Relaxed structures from a DFT study of interstitial N at the coincidence interface of Si-terminated NiSi2(111) with Si-terminated 3C-SiC(111)

They can include metastable forms and reference structures, such as a clean host or a free molecule. Learned potentials proposed many of the starting structures, and made any amorphous part.

A slab (C52NNi36Si124, net moment 1 μB), relaxed in r2SCAN with the first 53 atoms held:
213
Lattice="11.424 0 0 -5.712 9.8935 0 0 0 33.66" pbc="T T F"
Si -5.708 9.89 13.763
Si 3.042 0.821 14.028
Si 6.178 1.5 14.024
Si 9.194 2.215 14.028
Si 0.776 2.957 14.002
Si 3.931 3.791 14.024
Si 7.038 4.592 14.024
Si 4.911 6.846 14.028
Si -3.531 7.741 14.002
Si 2.766 9.078 14.002
Si -1.379 5.365 14.056
Si 1.758 6.009 14.056
Si -0.368 8.403 14.056
C 9.785 0.465 14.499
C 1.231 1.185 14.499
C 6.131 8.232 14.499
C -1.005 3.548 14.603
C 2.133 4.172 14.607
C -3.157 5.958 14.607
C 0.004 6.592 14.64
C 3.144 7.24 14.603
C -2.128 8.987 14.603
C 1.035 9.646 14.607
C 4.431 2.074 14.676
C 7.415 2.792 14.676
C 5.301 5.017 14.676
Si 5.716 3.294 16.214
Si -5.708 9.89 16.165
Si -1.512 3.404 16.433
Si 1.989 3.573 16.428
Si -3.604 6.382 16.428
Si 3.522 6.873 16.433
Si -1.999 9.499 16.433
Si 1.626 9.821 16.428
Si 0.004 6.592 16.542
Ni 3.898 2.085 16.847
Ni 7.672 2.324 16.847
Ni 5.577 5.473 16.847
Ni 0.246 2.234 17.307
Ni -3.891 8.561 17.307
Ni 3.656 8.981 17.307
Ni -1.802 5.4 17.468
Ni 1.938 5.625 17.468
Ni -0.126 8.751 17.468
Si 2.005 0.93 17.752
Si 5.745 1.109 17.826
Si 9.618 1.262 17.752
Si 3.809 4.361 17.826
Si 7.593 4.412 17.826
Si 5.524 7.69 17.752
Si 0.129 4.414 18.026
Si -1.945 7.572 18.026
Si 1.827 7.79 18.026
Si 0.005 0.001 6.5
Si 3.084 0.756 6.509
Si 6.156 1.518 6.527
Si 9.226 2.284 6.51
Si 0.883 3.054 6.504
Si 3.957 3.802 6.524
Si 7.038 4.558 6.528
Si -1.316 5.332 6.508
Si 1.752 6.083 6.508
Si 4.836 6.839 6.506
Si -3.506 7.597 6.504
Si -0.429 8.365 6.508
Si 2.635 9.124 6.504
C 9.665 0.5 7.077
C 1.322 1.275 7.076
C 4.395 2.024 7.107
C 7.472 2.783 7.112
C -0.879 3.555 7.082
C 2.199 4.315 7.104
C 5.28 5.068 7.107
C -3.071 5.828 7.105
C 0.001 6.592 7.103
C 3.074 7.345 7.082
C 6.158 8.114 7.073
C -2.188 8.869 7.082
C 0.881 9.631 7.103
Si 9.664 0.496 8.979
Si 1.319 1.276 8.978
Si 4.394 2.026 9.012
Si 7.473 2.783 9.015
Si -0.883 3.556 8.986
Si 2.194 4.315 9.007
Si 5.28 5.071 9.011
Si -3.066 5.833 9.008
Si 0.003 6.591 9.006
Si 3.075 7.341 8.985
Si 6.163 8.114 8.976
Si -2.183 8.875 8.985
Si 0.882 9.627 9.007
C 4.839 0.248 9.614
C 7.911 0.998 9.61
C -0.452 1.782 9.562
C 2.631 2.542 9.61
C 5.715 3.293 9.624
C 8.791 4.057 9.616
C 0.432 4.819 9.616
C 3.518 5.576 9.615
C 6.605 6.344 9.609
C -1.747 7.106 9.617
C 1.324 7.849 9.616
C 4.396 8.602 9.562
C -3.934 9.392 9.561
Si -0.465 1.776 11.446
Si 4.409 8.594 11.446
Si -3.933 9.406 11.445
Si 4.837 0.254 11.516
Si 7.914 0.986 11.508
Si 2.618 2.545 11.508
Si 5.715 3.294 11.522
Si 8.787 4.053 11.517
Si 0.421 4.815 11.52
Si 3.523 5.575 11.517
Si 6.615 6.352 11.507
Si -1.744 7.12 11.52
Si 1.334 7.841 11.52
C -5.708 9.89 11.932
C 3.082 0.79 12.111
C 6.154 1.511 12.128
C 9.202 2.265 12.112
C 0.831 3.031 12.1
C 3.953 3.806 12.129
C 7.04 4.565 12.128
C -1.336 5.341 12.145
C 1.758 6.057 12.145
C 4.864 6.827 12.111
C -3.494 7.657 12.099
C -0.41 8.378 12.145
C 2.674 9.089 12.1
Si 3.831 2.164 19.271
Si 7.629 2.227 19.264
Si 5.677 5.486 19.266
Si 0.052 2.2 19.525
Si -3.829 8.735 19.53
Si 3.779 8.822 19.521
Si -1.876 5.468 19.665
Si 1.919 5.527 19.664
Si -0.028 8.775 19.669
Ni 1.977 1.071 20.2
Ni 5.745 1.157 20.19
Ni 9.497 1.161 20.171
Ni 3.848 4.335 20.185
Ni 7.544 4.388 20.184
Ni 5.642 7.629 20.204
Ni 0.037 4.369 20.392
Ni -1.938 7.671 20.405
Ni 1.925 7.726 20.405
Si 5.706 9.886 20.924
Si 3.843 0.013 21.039
Si 7.627 0.052 21.034
Si 1.957 3.257 21.036
Si 9.488 3.306 20.997
Si 7.549 6.571 21.025
Si 5.706 3.295 21.057
Si 3.803 6.539 21.078
Si 0.011 6.591 21.102
Si 9.502 1.111 22.522
Si 7.569 4.389 22.545
Si 1.94 1.099 22.555
Si 5.727 1.132 22.555
Si 3.838 4.356 22.555
Si 5.679 7.652 22.564
Si 0.022 4.39 22.67
Si -1.913 7.696 22.683
Si 1.93 7.691 22.69
Ni 5.704 9.891 23.249
Ni 9.49 3.291 23.287
Ni 7.571 6.583 23.343
Ni 3.838 0.025 23.365
Ni 7.621 0.026 23.366
Ni 1.942 3.284 23.363
Ni 5.71 3.293 23.407
Ni 3.813 6.524 23.437
Ni 0.021 6.602 23.399
Si -0.007 2.201 24.102
Si -1.922 5.499 24.069
Si -3.818 8.797 24.101
Si 3.815 8.779 24.124
Si 3.818 2.209 24.209
Si 7.616 2.211 24.183
Si 0.016 8.802 24.17
Si 1.88 5.462 24.255
Si 5.735 5.467 24.272
Si 9.506 3.32 25.606
Si 3.826 0.014 25.728
Si 7.641 0.032 25.739
Si 11.397 0.021 25.668
Si 1.925 3.292 25.749
Si 7.581 6.597 25.738
Si 5.716 3.293 25.776
Si 3.815 6.529 25.829
Si 0.028 6.605 25.775
Ni -1.913 5.585 26.255
Ni -0.034 2.233 26.378
Ni -3.84 8.836 26.363
Ni 0.038 8.831 26.438
Ni 3.817 8.769 26.393
Ni 3.814 2.179 26.485
Ni 7.656 2.237 26.473
Ni 1.86 5.452 26.56
Ni 5.765 5.456 26.585
Si 1.862 1.122 27.103
Si 9.536 1.097 27.145
Si 5.725 7.699 27.145
Si -1.915 7.773 27.109
Si 5.751 1.127 27.163
Si 3.813 4.366 27.239
Si 1.913 7.692 27.163
Si -0.335 4.342 27.428
Si 7.983 4.338 27.48
N -1.877 4.769 28.156

A slab (C52NNi36Si124, net moment 9.8 μB), relaxed in r2SCAN with the first 53 atoms held:
213
Lattice="11.424 0 0 -5.712 9.8935 0 0 0 33.66" pbc="T T F"
Si -5.708 9.89 13.763
Si 3.042 0.821 14.028
Si 6.178 1.5 14.024
Si 9.194 2.215 14.028
Si 0.776 2.957 14.002
Si 3.931 3.791 14.024
Si 7.038 4.592 14.024
Si 4.911 6.846 14.028
Si -3.531 7.741 14.002
Si 2.766 9.078 14.002
Si -1.379 5.365 14.056
Si 1.758 6.009 14.056
Si -0.368 8.403 14.056
C 9.785 0.465 14.499
C 1.231 1.185 14.499
C 6.131 8.232 14.499
C -1.005 3.548 14.603
C 2.133 4.172 14.607
C -3.157 5.958 14.607
C 0.004 6.592 14.64
C 3.144 7.24 14.603
C -2.128 8.987 14.603
C 1.035 9.646 14.607
C 4.431 2.074 14.676
C 7.415 2.792 14.676
C 5.301 5.017 14.676
Si 5.716 3.294 16.214
Si -5.708 9.89 16.165
Si -1.512 3.404 16.433
Si 1.989 3.573 16.428
Si -3.604 6.382 16.428
Si 3.522 6.873 16.433
Si -1.999 9.499 16.433
Si 1.626 9.821 16.428
Si 0.004 6.592 16.542
Ni 3.898 2.085 16.847
Ni 7.672 2.324 16.847
Ni 5.577 5.473 16.847
Ni 0.246 2.234 17.307
Ni -3.891 8.561 17.307
Ni 3.656 8.981 17.307
Ni -1.802 5.4 17.468
Ni 1.938 5.625 17.468
Ni -0.126 8.751 17.468
Si 2.005 0.93 17.752
Si 5.745 1.109 17.826
Si 9.618 1.262 17.752
Si 3.809 4.361 17.826
Si 7.593 4.412 17.826
Si 5.524 7.69 17.752
Si 0.129 4.414 18.026
Si -1.945 7.572 18.026
Si 1.827 7.79 18.026
N 0.446 4.825 5.519
Si -0.007 0.017 6.454
Si 3.076 0.796 6.475
Si 6.154 1.52 6.527
Si 9.215 2.268 6.547
Si 0.815 3.313 6.534
Si 7.066 4.555 6.489
Si -1.052 5.255 6.535
Si 1.564 5.899 6.538
Si 4.826 6.824 6.461
Si -3.485 7.607 6.456
Si -0.438 8.383 6.545
Si 2.61 9.103 6.471
Si 3.976 3.805 6.564
C 1.291 1.372 6.949
C -2.968 5.812 6.969
C 3.004 7.272 6.955
C 6.159 8.114 7.032
C 9.653 0.475 7.066
C 4.403 2.027 7.115
C 7.466 2.784 7.115
C 5.308 5.075 7.097
C -2.204 8.902 7.069
C 0.881 9.641 7.107
C -0.935 3.503 7.211
C 2.269 4.294 7.231
C -0.015 6.667 7.228
Si 1.305 1.31 8.924
Si 3.052 7.314 8.932
Si 6.163 8.114 8.935
Si 9.66 0.485 8.968
Si 4.395 2.026 9.018
Si 7.47 2.786 9.017
Si 5.292 5.076 9.001
Si -3.029 5.831 8.95
Si -2.192 8.889 8.973
Si 0.884 9.63 9.011
Si -0.902 3.54 9.056
Si 2.218 4.308 9.077
Si -0.003 6.618 9.075
C 4.384 8.581 9.522
C -3.949 9.414 9.521
C 4.838 0.248 9.615
C 7.912 1 9.609
C -0.455 1.768 9.573
C 2.631 2.53 9.625
C 5.715 3.297 9.624
C 8.78 4.065 9.63
C 3.531 5.582 9.625
C 6.63 6.345 9.567
C -1.759 7.119 9.625
C 1.334 7.857 9.63
C 0.431 4.821 9.651
Si 4.405 8.583 11.426
Si -3.941 9.415 11.425
Si 4.837 0.253 11.517
Si 7.916 0.987 11.508
Si -0.464 1.764 11.452
Si 2.616 2.533 11.516
Si 5.714 3.296 11.523
Si 8.778 4.061 11.525
Si 0.42 4.815 11.54
Si 3.531 5.581 11.522
Si 6.626 6.355 11.487
Si -1.755 7.124 11.524
Si 1.344 7.846 11.528
C 5.71 9.88 11.925
C 3.08 0.784 12.111
C 6.153 1.512 12.127
C 9.201 2.268 12.11
C 0.829 3.026 12.105
C 3.951 3.805 12.127
C 7.036 4.569 12.128
C 4.873 6.827 12.102
C -3.499 7.664 12.091
C -0.409 8.378 12.144
C 2.68 9.09 12.099
C -1.341 5.345 12.151
C 1.763 6.059 12.151
Si 3.834 2.166 19.267
Si 7.634 2.225 19.266
Si 5.682 5.485 19.268
Si 0.053 2.2 19.525
Si -3.821 8.743 19.526
Si 3.783 8.826 19.526
Si -1.874 5.466 19.664
Si 1.917 5.525 19.664
Si -0.03 8.778 19.665
Ni 1.983 1.076 20.199
Ni 5.743 1.157 20.189
Ni 9.5 1.169 20.199
Ni 3.85 4.335 20.19
Ni 7.551 4.385 20.188
Ni 5.661 7.631 20.199
Ni 0.034 4.368 20.397
Ni -1.937 7.673 20.398
Ni 1.912 7.729 20.397
Si -5.71 9.889 20.921
Si 3.844 0.011 21.035
Si 7.625 0.055 21.031
Si 1.953 3.257 21.033
Si 9.491 3.315 21.034
Si 3.806 6.554 21.037
Si 7.563 6.567 21.032
Si 5.713 3.294 21.052
Si 0.002 6.591 21.107
Si 1.946 1.098 22.548
Si 9.505 1.123 22.547
Si 7.583 4.381 22.55
Si 5.704 7.657 22.548
Si 5.728 1.133 22.55
Si 3.843 4.363 22.551
Si 0.015 4.382 22.674
Si -1.91 7.688 22.675
Si 1.916 7.702 22.674
Ni -5.706 9.889 23.248
Ni 3.842 0.016 23.363
Ni 7.616 0.028 23.367
Ni 1.942 3.283 23.368
Ni 5.718 3.293 23.413
Ni 9.496 3.308 23.362
Ni 0.007 6.591 23.416
Ni 3.818 6.557 23.364
Ni 7.597 6.569 23.366
Si 0.002 2.19 24.095
Si -3.807 8.795 24.094
Si 3.819 8.791 24.095
Si 3.822 2.193 24.183
Si 7.617 2.204 24.183
Si -1.914 5.495 24.162
Si 1.914 5.477 24.164
Si 5.711 5.484 24.184
Si 0.014 8.802 24.163
Si 3.827 0.008 25.734
Si 7.613 0.012 25.735
Si 1.929 3.292 25.736
Si 9.508 3.297 25.733
Si 3.818 6.573 25.735
Si 7.611 6.575 25.733
Si -5.707 9.889 25.659
Si 5.718 3.293 25.768
Si 0.006 6.59 25.768
Ni 0.004 2.188 26.368
Ni -1.905 5.491 26.442
Ni 1.913 5.486 26.445
Ni -3.806 8.793 26.367
Ni 0.009 8.794 26.443
Ni 3.819 8.791 26.369
Ni 3.816 2.192 26.473
Ni 7.622 2.196 26.471
Ni 5.716 5.49 26.472
Si 1.896 1.087 27.112
Si 9.538 1.086 27.112
Si 0.003 4.376 27.127
Si -1.911 7.699 27.125
Si 1.924 7.695 27.127
Si 5.718 7.705 27.112
Si 5.719 1.094 27.175
Si 3.813 4.39 27.177
Si 7.62 4.393 27.174

A slab (C52NNi36Si124, net moment 12.8 μB), relaxed in r2SCAN with the first 53 atoms held:
213
Lattice="11.424 0 0 -5.712 9.8935 0 0 0 33.66" pbc="T T F"
Si -5.708 9.89 13.763
Si 3.042 0.821 14.028
Si 6.178 1.5 14.024
Si 9.194 2.215 14.028
Si 0.776 2.957 14.002
Si 3.931 3.791 14.024
Si 7.038 4.592 14.024
Si 4.911 6.846 14.028
Si -3.531 7.741 14.002
Si 2.766 9.078 14.002
Si -1.379 5.365 14.056
Si 1.758 6.009 14.056
Si -0.368 8.403 14.056
C 9.785 0.465 14.499
C 1.231 1.185 14.499
C 6.131 8.232 14.499
C -1.005 3.548 14.603
C 2.133 4.172 14.607
C -3.157 5.958 14.607
C 0.004 6.592 14.64
C 3.144 7.24 14.603
C -2.128 8.987 14.603
C 1.035 9.646 14.607
C 4.431 2.074 14.676
C 7.415 2.792 14.676
C 5.301 5.017 14.676
Si 5.716 3.294 16.214
Si -5.708 9.89 16.165
Si -1.512 3.404 16.433
Si 1.989 3.573 16.428
Si -3.604 6.382 16.428
Si 3.522 6.873 16.433
Si -1.999 9.499 16.433
Si 1.626 9.821 16.428
Si 0.004 6.592 16.542
Ni 3.898 2.085 16.847
Ni 7.672 2.324 16.847
Ni 5.577 5.473 16.847
Ni 0.246 2.234 17.307
Ni -3.891 8.561 17.307
Ni 3.656 8.981 17.307
Ni -1.802 5.4 17.468
Ni 1.938 5.625 17.468
Ni -0.126 8.751 17.468
Si 2.005 0.93 17.752
Si 5.745 1.109 17.826
Si 9.618 1.262 17.752
Si 3.809 4.361 17.826
Si 7.593 4.412 17.826
Si 5.524 7.69 17.752
Si 0.129 4.414 18.026
Si -1.945 7.572 18.026
Si 1.827 7.79 18.026
Si 3.086 0.76 6.503
Si 6.155 1.518 6.52
Si 9.225 2.283 6.503
Si 0.881 3.048 6.499
Si 3.958 3.802 6.52
Si 7.034 4.563 6.52
Si -1.316 5.331 6.5
Si 1.756 6.079 6.5
Si 4.836 6.839 6.503
Si -3.505 7.604 6.499
Si -0.429 8.366 6.5
Si 2.634 9.124 6.499
Si -5.708 9.89 6.495
C 9.666 0.501 7.077
C 1.322 1.269 7.077
C 4.398 2.026 7.109
C 7.472 2.787 7.109
C -0.879 3.556 7.082
C 2.197 4.31 7.101
C 5.277 5.069 7.109
C -3.07 5.833 7.101
C 0.004 6.592 7.097
C 3.074 7.346 7.082
C 6.159 8.112 7.077
C -2.185 8.875 7.082
C 0.883 9.633 7.101
Si 9.664 0.497 8.979
Si 1.319 1.273 8.979
Si 4.395 2.027 9.013
Si 7.473 2.784 9.013
Si -0.883 3.557 8.985
Si 2.193 4.313 9.006
Si 5.278 5.071 9.013
Si -3.065 5.835 9.006
Si 0.004 6.592 9.003
Si 3.075 7.342 8.985
Si 6.164 8.112 8.979
Si -2.182 8.877 8.985
Si 0.883 9.628 9.006
C 4.84 0.248 9.614
C 7.911 1 9.608
C -0.452 1.783 9.561
C 2.631 2.54 9.608
C 5.716 3.294 9.624
C 8.791 4.059 9.614
C 0.432 4.819 9.614
C 3.516 5.575 9.614
C 6.605 6.342 9.608
C -1.746 7.107 9.614
C 1.324 7.85 9.614
C 4.396 8.602 9.561
C -3.933 9.391 9.561
Si -0.465 1.776 11.446
Si 4.409 8.594 11.446
Si -3.933 9.406 11.446
Si 4.838 0.254 11.517
Si 7.914 0.986 11.508
Si 2.618 2.544 11.508
Si 5.716 3.294 11.522
Si 8.787 4.054 11.517
Si 0.421 4.815 11.519
Si 3.522 5.575 11.517
Si 6.615 6.352 11.508
Si -1.744 7.12 11.519
Si 1.334 7.841 11.519
C -5.708 9.89 11.931
C 3.082 0.789 12.11
C 6.154 1.512 12.127
C 9.202 2.266 12.11
C 0.831 3.031 12.098
C 3.953 3.806 12.127
C 7.04 4.565 12.127
C -1.336 5.341 12.144
C 1.757 6.057 12.144
C 4.864 6.827 12.11
C -3.494 7.656 12.098
C -0.41 8.378 12.144
C 2.674 9.089 12.098
Si 3.837 2.168 19.253
Si 7.634 2.23 19.265
Si 5.684 5.485 19.266
Si 0.053 2.205 19.524
Si -3.817 8.744 19.524
Si 3.783 8.828 19.527
Si -1.871 5.471 19.668
Si 1.924 5.525 19.668
Si -0.027 8.79 19.669
Ni 1.992 1.082 20.174
Ni 5.739 1.175 20.192
Ni 9.498 1.174 20.194
Ni 3.861 4.325 20.192
Ni 7.551 4.387 20.185
Ni 5.664 7.631 20.193
Ni 0.038 4.367 20.4
Ni -1.937 7.683 20.4
Ni 1.916 7.732 20.401
Si 0.011 0.002 20.889
Si 3.846 0.022 21.038
Si 7.617 0.066 21.025
Si 1.961 3.256 21.036
Si 9.488 3.32 21.038
Si 3.812 6.543 21.029
Si 7.566 6.565 21.034
Si 5.726 3.303 21.093
Si 0.002 6.593 21.108
Si 1.957 1.108 22.525
Si 9.496 1.133 22.543
Si 5.704 7.651 22.543
Si 5.726 1.159 22.567
Si 3.861 4.356 22.566
Si 7.591 4.391 22.558
Si 0.018 4.384 22.682
Si -1.911 7.698 22.683
Si 1.909 7.703 22.679
Ni 0.023 0.01 23.18
Ni 7.597 0.045 23.345
Ni 3.817 6.538 23.34
Ni 3.839 0.031 23.364
Ni 1.949 3.279 23.368
Ni 9.495 3.315 23.358
Ni -0.002 6.592 23.413
Ni 7.598 6.574 23.361
Ni 5.749 3.317 23.485
Si 3.818 8.794 23.997
Si -0.001 2.188 24.1
Si -3.813 8.801 24.099
Si 3.835 2.206 24.212
Si -1.927 5.493 24.184
Si 1.916 5.478 24.17
Si 0.012 8.812 24.169
Si 7.647 2.192 24.271
Si 5.711 5.524 24.27
Si 5.697 9.882 25.533
Si 3.794 0.03 25.741
Si 7.589 0.031 25.744
Si 1.925 3.26 25.742
Si 9.51 3.3 25.746
Si 3.815 6.548 25.741
Si 7.61 6.586 25.747
Si 0.001 6.593 25.76
Si 5.756 3.323 25.857
Ni 3.742 8.749 26.176
Ni -0.014 2.142 26.375
Ni 1.894 5.445 26.439
Ni -1.896 5.502 26.449
Ni -3.859 8.811 26.374
Ni -0.038 8.807 26.437
Ni 3.836 2.209 26.496
Ni 7.681 2.173 26.586
Ni 5.72 5.565 26.586
Si 1.889 1.089 27.144
Si -0.011 4.339 27.113
Si -1.953 7.715 27.113
Si 1.866 7.666 27.114
Si 5.73 1.093 27.212
Si 3.812 4.408 27.212
Si 7.639 4.411 27.234
Si 9.736 0.819 27.394
Si 5.582 8.015 27.395
N 4.432 9.15 28.087
